Relaxed structures from a DFT study of Hg on Si's site in SiGe (F-43m); an ordered alloy

They can include metastable forms, forms that only their symmetry keeps from distorting, and reference structures, such as a clean host or a free molecule. Many lattices were held, and may come from another functional. Learned potentials proposed many of the starting structures, and made any amorphous part.

A supercell with the defect (108 Ge, 1 Hg and 107 Si atoms, charge -2), relaxed in r2SCAN:
216
Lattice="-0.0001 0 -16.6403 16.6402 0 0.0001 0 -16.6402 0" pbc="T T T"
Ge 16.58 -16.58 -16.574
Ge 2.836 -2.835 -16.578
Si 6.923 -15.262 -15.263
Si 12.482 -15.251 -15.251
Si 4.15 -12.489 -15.263
Si 9.705 -12.48 -15.253
Si 15.251 -12.482 -15.251
Si 1.386 -9.706 -15.255
Si 6.931 -9.706 -15.253
Si 12.48 -9.705 -15.253
Si 4.16 -6.928 -15.254
Si 9.706 -6.932 -15.254
Si 15.262 -6.923 -15.263
Si 6.928 -4.16 -15.254
Si 12.489 -4.15 -15.263
Si 9.706 -1.386 -15.255
Si 1.349 -15.233 -15.234
Si 1.419 -4.175 -15.239
Si 4.175 -1.418 -15.239
Si 15.233 -1.349 -15.234
Ge 5.543 -13.87 -13.87
Ge 11.094 -13.868 -13.867
Ge 2.774 -11.095 -13.868
Ge 8.318 -11.095 -13.867
Ge 13.868 -11.094 -13.867
Ge -0.001 -8.318 -13.867
Ge 5.544 -8.318 -13.869
Ge 11.095 -8.318 -13.867
Ge 8.318 -5.545 -13.869
Ge 13.87 -5.543 -13.87
Ge 0.004 -2.767 -13.888
Ge 11.095 -2.774 -13.868
Ge 2.767 -0.004 -13.888
Ge 8.318 0.001 -13.867
Ge 0.009 -13.841 -13.839
Ge 2.762 -5.569 -13.845
Ge 5.569 -2.762 -13.845
Ge 13.841 -0.009 -13.839
Si 4.15 -15.262 -12.49
Si 9.705 -15.252 -12.481
Si 15.251 -15.251 -12.481
Si 1.385 -12.459 -12.46
Si 6.93 -12.482 -12.484
Si 12.481 -12.481 -12.48
Si 4.16 -9.706 -12.482
Si 9.706 -9.706 -12.481
Si 15.252 -9.705 -12.481
Si 1.389 -6.95 -12.463
Si 6.931 -6.931 -12.482
Si 12.482 -6.93 -12.484
Si 4.16 -4.16 -12.485
Si 9.706 -4.16 -12.482
Si 15.262 -4.15 -12.49
Si 1.386 -1.385 -12.49
Si 6.951 -1.389 -12.463
Si 12.459 -1.385 -12.46
Ge 2.775 -13.868 -11.094
Ge 8.319 -13.866 -11.095
Ge 13.868 -13.868 -11.091
Ge -0.001 -11.084 -11.083
Ge 5.547 -11.095 -11.096
Ge 11.094 -11.094 -11.094
Ge 2.773 -8.328 -11.086
Ge 8.319 -8.319 -11.095
Ge 13.866 -8.319 -11.095
Ge -0.001 -5.546 -11.096
Ge 5.545 -5.544 -11.095
Ge 11.095 -5.547 -11.096
Ge 2.772 -2.772 -11.098
Ge 8.328 -2.773 -11.085
Ge 13.868 -2.775 -11.094
Ge 0.001 -0.001 -11.097
Ge 5.546 0.001 -11.096
Ge 11.084 0.001 -11.083
Si 1.387 -15.254 -9.707
Si 6.932 -15.252 -9.708
Si 12.482 -15.253 -9.704
Si 4.161 -12.48 -9.708
Si 9.707 -12.481 -9.707
Si 15.253 -12.482 -9.704
Si 1.387 -9.706 -9.707
Si 6.932 -9.706 -9.707
Si 12.481 -9.707 -9.706
Si 4.16 -6.932 -9.707
Si 9.706 -6.932 -9.707
Si 15.252 -6.932 -9.708
Si 1.386 -4.158 -9.708
Si 6.932 -4.16 -9.707
Si 12.48 -4.161 -9.708
Si 4.158 -1.386 -9.708
Si 9.706 -1.388 -9.707
Si 15.254 -1.387 -9.706
Ge 0.001 -13.869 -8.316
Ge 5.547 -13.868 -8.32
Ge 11.097 -13.867 -8.317
Ge 2.774 -11.085 -8.329
Ge 8.32 -11.094 -8.319
Ge 13.867 -11.096 -8.317
Ge -0.002 -8.331 -8.329
Ge 5.547 -8.318 -8.319
Ge 11.094 -8.32 -8.319
Ge 2.774 -5.546 -8.319
Ge 8.318 -5.547 -8.319
Ge 13.867 -5.547 -8.32
Ge 0.001 -2.774 -8.315
Ge 5.546 -2.774 -8.319
Ge 11.085 -2.774 -8.329
Ge 2.774 -0.001 -8.316
Ge 8.331 0.001 -8.329
Ge 13.869 -0.001 -8.316
Si 1.391 -12.462 -6.951
Si 1.385 -6.953 -6.954
Si 6.953 -1.385 -6.954
Si 12.462 -1.391 -6.952
Si 4.162 -15.251 -6.931
Si 9.709 -15.253 -6.932
Si 15.265 -15.265 -6.921
Si 6.933 -12.481 -6.933
Si 12.484 -12.484 -6.929
Si 4.161 -9.705 -6.933
Si 9.707 -9.707 -6.933
Si 15.253 -9.709 -6.932
Si 6.93 -6.93 -6.931
Si 12.481 -6.933 -6.933
Si 4.15 -4.15 -6.925
Si 9.705 -4.161 -6.933
Si 15.251 -4.162 -6.931
Si 1.387 -1.387 -6.925
Ge 2.765 -13.844 -5.57
Ge 0.009 -5.574 -5.573
Ge 13.844 -2.764 -5.57
Ge 5.574 -0.009 -5.573
Ge 8.323 -13.868 -5.546
Ge 13.873 -13.873 -5.541
Ge 0.001 -11.097 -5.545
Ge 5.547 -11.093 -5.546
Ge 11.097 -11.097 -5.546
Ge 2.775 -8.319 -5.546
Ge 8.319 -8.319 -5.547
Ge 13.868 -8.323 -5.546
Ge 5.543 -5.543 -5.543
Ge 11.093 -5.547 -5.546
Ge 2.768 -2.768 -5.525
Ge 8.319 -2.775 -5.546
Ge 0.008 -0.008 -5.522
Ge 11.097 -0.001 -5.545
Si 6.932 -15.251 -4.163
Si 1.424 -15.239 -4.174
Si 4.162 -12.482 -4.163
Si 9.709 -12.482 -4.16
Si 1.387 -9.707 -4.159
Si 6.932 -9.705 -4.161
Si 12.482 -9.709 -4.16
Si 4.15 -6.923 -4.152
Si 9.705 -6.932 -4.161
Si 15.251 -6.932 -4.163
Si 1.349 -4.179 -4.181
Si 6.923 -4.15 -4.152
Si 12.482 -4.162 -4.163
Si 9.707 -1.387 -4.159
Si 15.239 -1.424 -4.174
Si 4.179 -1.349 -4.181
Si 12.492 -15.265 -4.149
Si 15.265 -12.492 -4.149
Ge 2.84 -16.58 -2.833
Ge 0.008 -13.891 -2.765
Ge 11.097 -13.869 -2.773
Ge 5.575 -13.84 -2.764
Ge 2.774 -11.098 -2.772
Ge 8.331 -11.084 -2.775
Ge 13.869 -11.097 -2.773
Ge 0.001 -8.317 -2.773
Ge 5.546 -8.318 -2.774
Ge 11.085 -8.331 -2.775
Ge 13.841 -5.574 -2.764
Ge 2.767 -5.526 -2.77
Ge 8.318 -5.546 -2.774
Ge 5.526 -2.767 -2.77
Ge 11.098 -2.774 -2.772
Ge 16.58 -2.839 -2.833
Ge 8.317 -0.001 -2.773
Ge 13.891 -0.008 -2.765
Si 9.707 -15.254 -1.387
Si 4.179 -15.232 -1.424
Si 1.387 -12.489 -1.386
Si 6.953 -12.459 -1.389
Si 12.462 -12.462 -1.382
Si 4.158 -9.706 -1.387
Si 9.706 -9.706 -1.385
Si 15.254 -9.707 -1.387
Si 6.95 -6.95 -1.384
Si 12.459 -6.953 -1.389
Si 1.386 -6.924 -1.388
Si 4.175 -4.175 -1.355
Si 9.706 -4.158 -1.387
Si 15.233 -4.179 -1.424
Hg 1.386 -1.386 -1.387
Si 6.924 -1.385 -1.388
Si 12.489 -1.387 -1.386
Si 15.239 -15.239 -1.349
Ge 2.769 -13.888 -0.005
Ge 8.319 -13.868 0.001
Ge 13.844 -13.844 -0.009
Ge 0.001 -11.098 0
Ge 5.546 -11.095 0.001
Ge 11.085 -11.085 0.001
Ge 2.772 -8.316 -0.001
Ge 8.328 -8.328 0
Ge 13.868 -8.319 0.001
Ge 5.569 -5.569 -0.011
Ge 0.004 -5.526 -0.006
Ge 11.095 -5.546 0.001
Ge 8.316 -2.772 -0.001
Ge 13.888 -2.769 -0.005
Ge 5.526 -0.003 -0.007
Ge 11.098 -0.001 0
